Relaxed structures: Cmce BaSiN2(010) on P43212 SiO2(101)

2 cells of BaSiN2(010) on 1 of SiO2(101), with [001] along [010]; the film is strained by +2.0% and −0.7% in the plane and −0.2% along its normal. The learned potential PET-MAD placed the film on the substrate, for up to three pairs of terminations. DFT then relaxed up to 6 Å on each side of the interface, with the rest of the substrate held and the rest of the film rigid, and the same atoms of each slab alone.

The interface (32 Ba, 64 N, 96 O and 80 Si atoms), relaxed in r2SCAN+rVV10:
272
Lattice="7.5179 0 0 0 11.4189 0 0 0 57.6" pbc="T T F"
O 4.802 4.947 6.786
O 7.365 4.932 7.318
O 0.718 2.554 7.658
Si 3.977 3.88 7.742
O 4.079 2.35 7.807
O 2.491 4.572 7.777
Si 5.935 5.518 7.763
O 2.805 8.745 7.765
Si 1.001 4.132 8.081
O 6.124 7.071 8.07
Si 0.653 1.101 8.226
O 6.759 0.431 8.281
O 1.96 0.378 8.622
O 5.064 4.58 9.104
Si 2.395 8.376 9.22
O 6.465 9.445 9.247
Si 6.85 7.88 9.32
O 0.909 7.635 9.405
O 4.428 11.128 9.367
Si 6.002 10.952 9.467
O 0.717 4.33 9.625
Si 2.891 11.152 9.845
O 3.453 7.432 10.079
O 2.282 9.733 10.213
O 6.136 7.187 10.596
O 6.557 0.234 10.826
Si 4.949 4.213 10.792
O 2.696 0.737 11.082
O 3.926 3.03 11.142
Si 4.599 7.084 11.131
Si 0.458 4.167 11.19
O 6.406 3.813 11.32
O 4.383 5.519 11.52
O 1.307 2.899 11.681
Si 2.738 2.153 11.839
O 0.865 5.542 11.886
Si 6.617 11.34 12.428
O 4.639 7.941 12.467
O 0.436 10.481 12.679
O 5.306 10.478 12.79
O 0.942 7.956 13.057
O 2.869 9.746 13.24
O 6.638 1.254 13.322
Si 0.9 6.368 13.272
Si 4.401 9.269 13.34
O 2.817 1.837 13.415
Si 1.319 9.447 13.528
O 2.212 5.895 14.078
O 7.082 6.005 14.09
O 6.494 3.496 14.598
O 4.649 5.352 14.744
Si 6.876 1.942 14.754
O 4.783 8.908 14.858
Si 2.44 2.106 14.956
Si 6.199 5.026 15.002
O 1.024 9.643 15.099
O 0.89 1.78 15.214
Si 3.117 5.19 15.203
O 2.735 3.636 15.359
O 3.323 1.127 15.867
O 5.971 1.237 15.88
Si 5.078 9.104 16.429
O 6.575 5.295 16.542
O 2.878 5.878 16.636
Si 0.642 9.282 16.618
Si 4.659 0.764 16.685
O 6.628 8.805 16.718
O 4.701 10.595 16.901
O 1.547 8.072 17.167
O 4.195 8.07 17.278
Si 2.858 7.211 17.529
O 0.88 10.61 17.491
O 4.639 1.471 18.125
Si 6.617 4.87 18.087
O 0.436 4.011 18.338
O 5.306 4.009 18.449
O 0.942 1.486 18.715
O 2.869 3.277 18.898
Si 0.9 11.318 18.931
Si 4.401 2.8 18.998
O 6.638 6.204 18.98
O 2.817 6.786 19.074
Si 1.319 2.977 19.187
O 2.212 10.845 19.736
O 7.082 10.955 19.749
O 6.494 8.445 20.257
Si 6.876 6.892 20.413
O 4.649 10.302 20.402
O 4.783 2.438 20.517
Si 2.44 7.055 20.614
Si 6.199 9.976 20.66
O 1.024 3.174 20.758
O 0.89 6.729 20.872
Si 3.117 10.139 20.862
O 2.735 8.586 21.018
O 3.323 6.076 21.526
O 5.971 6.186 21.538
Si 5.078 2.635 22.088
O 6.575 10.245 22.201
Si 0.642 2.812 22.276
Si 4.659 5.713 22.344
O 2.878 10.827 22.294
O 6.628 2.335 22.377
O 4.701 4.125 22.56
O 1.547 1.603 22.826
O 4.195 1.601 22.937
O 0.88 4.141 23.149
Si 2.858 0.742 23.188
O 4.649 6.534 23.695
Si 6.45 9.7 23.707
O 7.453 8.45 23.805
O 2.542 8.251 23.895
O 4.942 9.179 23.955
Si 4.05 7.889 24.304
O 1.068 6.247 24.62
Si 1.165 7.836 24.633
Si 0.84 4.673 24.675
O 2.814 0.398 24.794
O 6.78 10.82 24.811
O 6.965 4.356 25.389
O 2.046 4.008 25.518
O 6.373 1.848 25.599
O 4.066 7.477 25.846
Si 6.855 0.394 26.08
O 4.582 3.801 26.101
O 1.141 8.403 26.141
Si 6.134 3.318 26.319
Si 2.498 0.572 26.374
O 0.89 0.378 26.635
Si 3.094 3.614 26.662
O 2.893 2.029 27.001
O 6.586 6.99 26.974
Si 5.044 7.475 27.091
O 3.307 10.962 27.338
O 5.939 11.359 27.351
Si 0.469 7.769 27.493
O 4.939 8.958 27.68
O 6.501 3.24 27.852
O 1.56 6.635 28.012
O 2.847 4.418 28.073
Si 4.723 10.503 28.104
O 4.326 6.508 28.17
O 0.016 8.837 28.529
Si 2.886 5.967 28.699
Ba 0.64 11.013 29.426
Ba 4.861 2.152 29.681
Ba 0.258 4.492 29.741
N 4.844 10.674 29.759
Ba 5.435 7.866 30.222
N 2.866 6.132 30.415
N 2.613 9.073 30.672
N 5.337 4.696 30.833
N 0.281 7.169 30.824
N 0.166 1.958 30.861
Si 3.554 10.492 30.948
N 2.689 0.541 30.952
N 2.716 3.37 31.02
Si 1.921 7.59 31.138
Si 3.662 4.742 31.315
Si 1.851 1.951 31.411
Si 7.28 1.923 32.543
Si 5.731 4.748 32.539
Si 7.501 7.38 32.496
N 4.236 10.274 32.584
Si 5.891 10.376 32.635
N 6.714 8.945 32.863
N 4.026 4.922 33.042
N 1.679 7.492 32.954
N 6.551 0.412 33.069
N 1.427 1.903 33.15
N 6.412 3.277 33.172
N 6.582 6.119 33.212
Ba 1.557 10.408 33.488
Ba 4.115 1.885 33.692
Ba 1.424 4.659 33.771
Ba 4.212 7.542 33.801
Ba 0.486 1.833 35.717
Ba 5.248 4.706 35.717
Ba 0.486 7.542 35.717
Ba 5.248 10.415 35.717
N 5.353 1.839 36.425
N 0.38 4.704 36.422
N 5.353 7.549 36.425
N 0.38 10.413 36.422
N 2.868 0.413 36.497
N 2.865 3.268 36.498
N 2.868 6.123 36.497
N 2.865 8.977 36.498
Si 3.685 1.841 37.027
Si 2.047 4.695 37.026
Si 3.685 7.55 37.027
Si 2.047 10.405 37.026
Si 5.807 1.84 38.143
Si 7.444 4.697 38.143
Si 5.807 7.55 38.143
Si 7.444 10.406 38.143
N 6.626 0.414 38.674
N 4.14 1.845 38.746
N 6.626 3.269 38.671
N 1.594 4.693 38.745
N 6.626 6.124 38.674
N 4.14 7.554 38.746
N 6.626 8.979 38.671
N 1.594 10.403 38.745
Ba 1.488 1.85 39.452
Ba 4.244 4.681 39.452
Ba 1.488 7.56 39.452
Ba 4.244 10.391 39.452
Ba 5.248 1.851 41.393
Ba 0.486 4.688 41.392
Ba 5.248 7.561 41.393
Ba 0.486 10.397 41.392
N 0.38 1.849 42.098
N 5.353 4.694 42.1
N 0.38 7.558 42.098
N 5.353 10.403 42.1
N 2.865 0.413 42.174
N 2.868 3.268 42.173
N 2.865 6.122 42.174
N 2.868 8.977 42.173
Si 2.047 1.841 42.702
Si 3.685 4.696 42.703
Si 2.047 7.55 42.702
Si 3.685 10.405 42.703
Si 7.444 1.842 43.819
Si 5.807 4.695 43.819
Si 7.444 7.551 43.819
Si 5.807 10.405 43.819
N 6.626 0.414 44.347
N 6.626 3.269 44.349
N 6.626 6.124 44.347
N 6.626 8.979 44.349
N 1.594 1.839 44.42
N 4.14 4.699 44.422
N 1.594 7.548 44.42
N 4.14 10.409 44.422
Ba 4.244 1.826 45.128
Ba 1.488 4.705 45.127
Ba 4.244 7.536 45.128
Ba 1.488 10.415 45.127
Ba 0.471 1.843 47.068
Ba 5.272 4.691 47.068
Ba 0.471 7.552 47.068
Ba 5.272 10.4 47.068
N 2.869 0.414 47.814
N 5.345 1.838 47.783
N 2.873 3.268 47.818
N 0.399 4.694 47.782
N 2.869 6.124 47.814
N 5.345 7.547 47.783
N 2.873 8.977 47.818
N 0.399 10.403 47.782
Si 3.678 1.839 48.36
Si 2.067 4.695 48.359
Si 3.678 7.548 48.36
Si 2.067 10.404 48.359
Si 5.772 1.84 49.52
Si 7.49 4.696 49.52
Si 5.772 7.549 49.52
Si 7.49 10.405 49.52
N 6.632 0.414 49.984
N 6.63 3.269 49.98
N 6.632 6.124 49.984
N 6.63 8.979 49.98
N 4.09 1.839 50.088
N 1.654 4.696 50.086
N 4.09 7.548 50.088
N 1.654 10.406 50.086
Ba 1.368 1.841 50.765
Ba 4.382 4.696 50.773
Ba 1.368 7.55 50.765
Ba 4.382 10.406 50.773

The strained slab of Cmce BaSiN2(010) alone (32 Ba, 64 N and 32 Si atoms), relaxed in r2SCAN+rVV10:
128
Lattice="7.5179 0 0 0 11.4189 0 0 0 34.56" pbc="T T F"
Ba 5.178 1.85 7.007
Ba 0.654 4.705 7.008
Ba 5.178 7.56 7.007
Ba 0.654 10.414 7.008
N 0.385 1.848 7.612
N 5.446 4.705 7.612
N 0.385 7.558 7.612
N 5.446 10.414 7.612
N 2.916 0.422 7.727
N 2.915 3.277 7.728
N 2.916 6.132 7.727
N 2.915 8.987 7.728
Si 2.06 1.849 8.183
Si 3.771 4.705 8.183
Si 2.061 7.559 8.183
Si 3.771 10.414 8.183
Si 7.487 1.848 9.341
Si 5.862 4.704 9.341
Si 7.487 7.557 9.341
Si 5.862 10.413 9.341
N 6.676 0.42 9.875
N 1.631 1.849 9.922
N 6.673 3.275 9.872
N 4.2 4.705 9.922
N 6.676 6.13 9.875
N 1.631 7.559 9.922
N 6.673 8.984 9.872
N 4.2 10.414 9.922
Ba 4.279 1.851 10.647
Ba 1.551 4.699 10.646
Ba 4.279 7.56 10.647
Ba 1.551 10.409 10.646
Ba 0.533 1.838 12.575
Ba 5.294 4.711 12.576
Ba 0.533 7.548 12.575
Ba 5.294 10.421 12.576
N 5.4 1.845 13.283
N 0.427 4.709 13.281
N 5.4 7.554 13.283
N 0.427 10.418 13.281
N 2.914 0.418 13.356
N 2.912 3.273 13.357
N 2.914 6.128 13.356
N 2.912 8.983 13.357
Si 3.732 1.846 13.886
Si 2.094 4.701 13.885
Si 3.732 7.556 13.886
Si 2.094 10.41 13.885
Si 5.854 1.846 15.001
Si 7.491 4.702 15.001
Si 5.854 7.555 15.001
Si 7.491 10.412 15.001
N 6.673 0.42 15.532
N 6.672 3.275 15.53
N 6.673 6.129 15.532
N 6.672 8.984 15.53
N 4.187 1.85 15.605
N 1.641 4.699 15.603
N 4.187 7.559 15.605
N 1.641 10.408 15.603
Ba 1.535 1.856 16.31
Ba 4.29 4.687 16.311
Ba 1.535 7.565 16.31
Ba 4.29 10.396 16.311
Ba 5.294 1.857 18.252
Ba 0.533 4.693 18.251
Ba 5.294 7.566 18.252
Ba 0.533 10.403 18.251
N 2.912 0.418 19.033
N 0.427 1.854 18.957
N 2.914 3.273 19.032
N 5.4 4.699 18.959
N 2.912 6.128 19.033
N 0.427 7.564 18.957
N 2.914 8.983 19.032
N 5.4 10.409 18.959
Si 2.094 1.846 19.561
Si 3.732 4.701 19.562
Si 2.094 7.556 19.561
Si 3.732 10.411 19.562
Si 7.491 1.847 20.677
Si 5.854 4.701 20.677
Si 7.491 7.557 20.677
Si 5.854 10.41 20.677
N 6.672 0.42 21.206
N 6.673 3.275 21.208
N 6.672 6.129 21.206
N 6.673 8.984 21.208
N 1.641 1.844 21.279
N 4.187 4.705 21.281
N 1.641 7.553 21.279
N 4.187 10.414 21.281
Ba 4.29 1.832 21.987
Ba 1.535 4.71 21.986
Ba 4.29 7.541 21.987
Ba 1.535 10.42 21.986
Ba 0.518 1.848 23.927
Ba 5.319 4.696 23.927
Ba 0.518 7.558 23.927
Ba 5.319 10.405 23.927
N 5.392 1.843 24.641
N 0.446 4.699 24.64
N 5.392 7.553 24.641
N 0.446 10.409 24.64
N 2.916 0.42 24.672
N 2.92 3.273 24.677
N 2.916 6.129 24.672
N 2.92 8.983 24.677
Si 3.725 1.844 25.219
Si 2.113 4.7 25.218
Si 3.725 7.554 25.219
Si 2.113 10.41 25.218
Si 5.819 1.845 26.379
Si 0.019 4.701 26.379
Si 5.819 7.555 26.379
Si 0.019 10.411 26.379
N 6.679 0.42 26.842
N 6.676 3.275 26.839
N 6.679 6.129 26.842
N 6.676 8.984 26.839
N 4.136 1.844 26.947
N 1.701 4.702 26.945
N 4.136 7.554 26.947
N 1.701 10.411 26.945
Ba 1.415 1.846 27.624
Ba 4.428 4.702 27.632
Ba 1.415 7.556 27.624
Ba 4.428 10.411 27.632
